Relaxed structures from a DFT study of one K atom on free-standing graphene with a six-atom hole (one ring) whose 6 rim atoms are replaced by N

They can include metastable forms and reference structures, such as a clean host or a free molecule. Learned potentials proposed many of the starting structures, and made any amorphous part.

A slab (C60KN6), relaxed in r2SCAN+rVV10:
67
Lattice="14.7285 0 0 -7.3642 12.7552 0 0 0 14" pbc="T T F"
K -0.002 0 7
C 3.619 0.74 7.005
C 6.127 0.707 7.019
C 8.599 0.707 7.024
C 11.106 0.738 7.018
N 2.456 1.422 7.002
C 4.885 1.412 7.013
C 7.361 1.414 7.023
C 9.837 1.41 7.022
N 12.266 1.421 7.013
N 0.002 2.839 7.002
C 2.452 2.771 7.002
C 4.897 2.829 7.012
C 7.363 2.833 7.019
C 9.83 2.827 7.015
C 12.278 2.767 7.007
C -1.17 3.505 6.999
C 1.172 3.51 6.999
C 3.663 3.53 7.005
C 6.13 3.543 7.012
C 8.592 3.542 7.012
C 11.061 3.53 7.005
C -1.222 4.938 6.99
C 1.223 4.938 6.993
C 3.676 4.955 6.998
C 6.136 4.961 7.002
C 8.591 4.961 6.998
C 11.051 4.953 6.992
C -2.454 5.661 6.985
C 0 5.657 6.988
C 2.451 5.662 6.993
C 4.903 5.673 6.996
C 7.361 5.674 6.994
C 9.82 5.672 6.988
C -2.458 7.083 6.978
C 0.001 7.082 6.985
C 2.459 7.083 6.991
C 4.911 7.094 6.991
C 7.362 7.099 6.985
C 9.815 7.094 6.978
C -3.69 7.802 6.976
C -1.23 7.794 6.982
C 1.226 7.795 6.99
C 3.686 7.801 6.992
C 6.139 7.818 6.987
C 8.583 7.818 6.978
C -3.699 9.226 6.978
C -1.23 9.213 6.988
C 1.231 9.213 6.997
C 3.698 9.226 6.997
C 6.19 9.246 6.987
C 8.532 9.25 6.978
C -2.469 9.928 6.987
C -0.002 9.922 6.999
C 2.464 9.927 7.003
N 7.36 9.916 6.983
C -4.916 9.988 6.98
C 4.91 9.985 6.997
N -4.904 11.334 6.987
C -2.476 11.345 6.999
C 0 11.341 7.012
C 2.476 11.344 7.014
N 4.905 11.334 7.005
C -3.745 12.018 6.997
C -1.239 12.048 7.011
C 1.234 12.049 7.019
C 3.742 12.015 7.014
